Relaxed surfaces of BaIrF6 (R-3)

Miller indices refer to the conventional cell with roughly a = 7.4 Å, c = 7.3 Å. A slab's termination, or an adsorbate's site, needn't be the most stable one. Unless it was free, the lattice is the bulk crystal's, which may come from another functional.

A (11-20) slab (3 Ba, 18 F and 3 Ir atoms, net moment 3 μB), relaxed in r2SCAN:
24
Lattice="4.9414 0 0 -1.328 6.3055 0 0 0 26.0472" pbc="T T F"
F 2.766 3.65 7.896
F 0.365 2.161 8.209
F 2.552 0.939 8.937
Ir 1.819 2.756 9.292
Ba 3.571 5.931 9.425
F 1.057 4.566 9.611
F 3.277 3.321 10.461
F 0.882 1.898 10.775
F 3.509 0.449 11.589
F -0.356 5.36 11.93
F 1.852 4.099 12.686
Ba 4.283 2.708 13.024
Ir 1.149 5.861 13.024
F 1.774 1.317 13.361
F 3.981 0.057 14.118
F 0.117 4.968 14.459
F 2.744 3.519 15.272
F 0.349 2.096 15.586
F 2.569 0.85 16.436
Ba 3.668 5.791 16.622
Ir 1.807 2.661 16.755
F 1.073 4.477 17.11
F 3.261 3.255 17.838
F 0.859 1.767 18.151

A (01-12) slab (4 Ba, 24 F and 4 Ir atoms, net moment 0.7 μB), relaxed in r2SCAN:
32
Lattice="4.9812 0 0 0.0354 7.3415 0 0 0 28.6903" pbc="T T F"
F 2.017 3.8 7.914
F 0.251 1.922 8.882
F 4.844 4.793 9.123
Ir 1.227 3.439 9.57
Ba 3.739 7.1 9.866
F 2.672 2.197 10.114
F 2.239 4.876 10.405
F 1.234 0.026 11.009
F 0.495 3.099 11.337
F 4.553 5.599 12.017
F 4.022 0.838 12.268
Ba 3.035 3.366 12.752
Ir 0.606 7.033 12.822
F 2.132 5.899 13.354
F 1.596 1.126 13.61
F 0.589 3.654 14.091
F 4.925 6.675 14.6
F 3.883 1.861 15.08
F 3.383 4.43 15.336
Ir 4.908 3.296 15.869
Ba 2.48 6.963 15.939
F 1.457 2.149 16.422
F 0.962 4.73 16.673
F 0.039 7.23 17.353
F 4.245 2.961 17.681
F 3.276 5.453 18.285
F 2.808 0.79 18.577
Ba 1.776 3.229 18.824
Ir 4.288 6.89 19.12
F 0.671 5.536 19.567
F 0.247 1.065 19.808
F 3.498 6.529 20.777

A (10-14) slab (6 Ba, 36 F and 6 Ir atoms, net moment 6 μB), relaxed in r2SCAN:
48
Lattice="7.4708 0 0 -0.0319 8.852 0 0 0 27.3082" pbc="T T F"
F 3.362 4.849 7.702
F 5.814 5.643 8.838
F 3.714 7.224 8.876
Ir 3.999 5.331 9.399
Ba 3.944 0.841 9.509
F 6.442 1.247 9.528
F 1.557 1.835 9.761
F 4.232 3.432 9.995
F 2.248 5.145 10.22
F 7.203 3.816 10.37
Ir 0.076 2.042 10.972
Ba 7.415 6.406 11.04
F 4.718 5.72 11.181
F 2.572 7.646 11.451
F 5.199 8.266 11.511
F 0.386 0.261 11.666
F 3.434 1.242 12.035
F 6.076 2.161 12.227
F 1.183 2.765 12.454
Ba 3.753 3.835 12.846
Ir 3.761 8.296 12.814
F 6.404 4.814 13.12
F 1.521 5.417 13.176
F 7.225 7.25 13.639
F 4.113 6.545 13.669
F 2.345 8.378 14.132
F 4.965 0.129 14.188
Ba 0.145 1.108 14.462
Ir 0.105 5.498 14.494
F 2.715 2.178 14.854
F 5.294 2.782 15.081
F 0.464 3.701 15.273
F 3.513 4.681 15.642
F 6.138 5.529 15.797
F 1.294 6.149 15.857
F 6.619 8.074 16.127
Ir 3.822 2.9 16.336
Ba 3.922 7.389 16.268
F 4.166 1.127 16.938
F 1.619 8.65 17.088
F 7.137 1.511 17.313
F 2.342 3.108 17.548
F 4.927 3.696 17.78
Ba 7.425 4.101 17.799
Ir 7.338 8.464 17.909
F 0.153 6.571 18.432
F 5.523 8.152 18.47
F 0.537 0.094 19.606

A (12-32) slab (6 Ba, 36 F and 6 Ir atoms, net moment 2.6 μB), relaxed in r2SCAN:
48
Lattice="6.5306 0 0 -0.9174 8.8444 0 0 0 29.1006" pbc="T T F"
F 4.656 1.154 7.755
F 4.056 7.499 8.932
F 0.445 0.569 9.12
Ir 5.103 0.541 9.468
Ba 4.652 5.063 9.856
F 0.308 6.685 9.853
F 3.261 0.584 10.002
F 5.354 2.436 10.014
F 0.71 4.346 10.879
F 2.837 6.302 11.183
F 4.708 8.783 11.264
Ba 1.257 1.651 11.584
Ir 0.909 6.153 11.6
F 3.365 3.594 11.696
F 5.51 6.059 12.078
F 1.113 7.956 12.269
F 3.798 1.265 12.845
F 5.897 3.154 13.034
F 1.5 5.56 13.341
Ir 4.017 3.067 13.51
Ba 3.663 7.544 13.568
F 0.145 0.533 13.804
F 2.137 2.964 13.981
F 4.244 4.865 14.201
F -0.345 7.027 14.9
F 2.679 0.084 15.119
F 4.671 2.515 15.297
Ba 0.236 4.349 15.532
Ir -0.118 8.825 15.591
F 2.399 6.332 15.76
F 4.532 8.738 16.067
F 1.018 1.783 16.255
F 2.786 3.936 16.831
F 4.919 5.833 17.023
F 0.534 8.299 17.405
Ba 3.559 1.397 17.516
Ir 2.99 5.739 17.501
F 5.722 3.109 17.836
F 1.061 5.59 17.917
F 3.188 7.547 18.221
F 5.992 0.612 19.086
F 1.555 2.464 19.098
F 3.59 5.207 19.248
Ba 5.777 6.829 19.245
Ir 6.243 2.507 19.632
F 4.371 2.479 19.98
F -0.157 4.393 20.169
F 0.16 1.894 21.346

A (10-10) slab (5 Ba, 30 F and 5 Ir atoms, net moment 5 μB), relaxed in r2SCAN:
40
Lattice="7.2675 0 0 0.0759 7.4704 0 0 0 27.174" pbc="T T F"
F 4.79 4.062 7.993
F 2.208 2.699 8.319
F 2.27 5.202 8.957
Ir 3.42 3.731 9.368
Ba 7.071 3.864 9.513
F 4.58 2.235 9.8
F 2.106 0.368 10.01
F 6.947 6.421 10.313
F 4.594 4.878 10.424
F 2.108 3.396 10.834
F 6.985 1.494 10.901
Ir 0.873 0.026 11.416
Ba 4.455 0.016 11.521
F 2.092 6.021 11.912
F 7.008 4.127 12.123
F 2.119 1.109 12.508
F 4.559 2.597 12.543
F 6.961 7.156 12.869
F 4.541 5.203 13.184
Ba 2.099 3.73 13.587
Ir 5.732 3.73 13.587
F 6.924 2.257 13.99
F 4.504 0.304 14.305
F 6.906 4.862 14.631
F 2.078 6.351 14.665
F 4.456 3.333 15.051
F 2.105 1.439 15.262
Ba 7.01 7.443 15.653
Ir 3.324 7.433 15.758
F 2.089 4.063 16.34
F 4.48 5.966 16.273
F 6.871 2.581 16.75
F 4.517 1.038 16.861
F 2.091 7.092 17.164
F 6.884 5.225 17.374
Ba 4.394 3.596 17.661
Ir 0.777 3.728 17.806
F 1.927 2.257 18.217
F 1.989 4.76 18.855
F 6.674 3.397 19.181

A (3-2-12) slab (6 Ba, 36 F and 6 Ir atoms, net moment 6 μB), relaxed in r2SCAN:
48
Lattice="6.5306 0 0 1.0383 8.7955 0 0 0 29.5783" pbc="T T F"
F 6.068 8.13 7.85
F 4.747 1.413 9.575
Ir 6.175 8.288 9.703
F 1.514 8.713 9.678
F 6.707 6.375 9.844
F 1.697 2.761 9.898
F 4.321 7.787 9.9
Ba 5.706 3.87 10.101
F 6.354 8.42 11.64
F 1.361 4.569 11.702
Ir 1.941 2.708 11.813
F 3.872 3.139 11.751
F 4.786 5.714 11.805
Ba 2.381 7.232 11.81
F 2.535 0.877 11.917
F 6.548 2.222 11.917
F 4.522 7.641 13.625
F 2.162 2.761 13.735
F 6.989 6.279 13.661
F 0.613 0.028 13.85
Ba 4.69 1.362 13.791
Ir 5.112 5.798 13.77
F 5.735 3.968 13.916
F 3.234 5.344 13.887
F 2.802 0.558 15.691
F 0.301 1.935 15.663
F 5.423 5.874 15.729
Ir 0.923 0.104 15.808
F 3.874 3.142 15.844
Ba 1.345 4.54 15.788
F 6.616 8.419 15.918
F 2.552 7.057 15.954
F 6.018 3.68 17.662
F 3.5 5.026 17.661
F 1.25 0.188 17.774
F 2.164 2.763 17.827
Ir 4.095 3.194 17.765
Ba 4.693 7.466 17.768
F 4.674 1.333 17.877
F 7.251 6.278 17.939
Ba 0.33 2.032 19.477
F 4.338 3.141 19.68
F 2.753 6.911 19.678
F 6.898 8.323 19.735
F 5.56 5.984 19.9
Ir 0.899 6.41 19.876
F 1.289 4.489 20.004
F 1.006 6.568 21.729
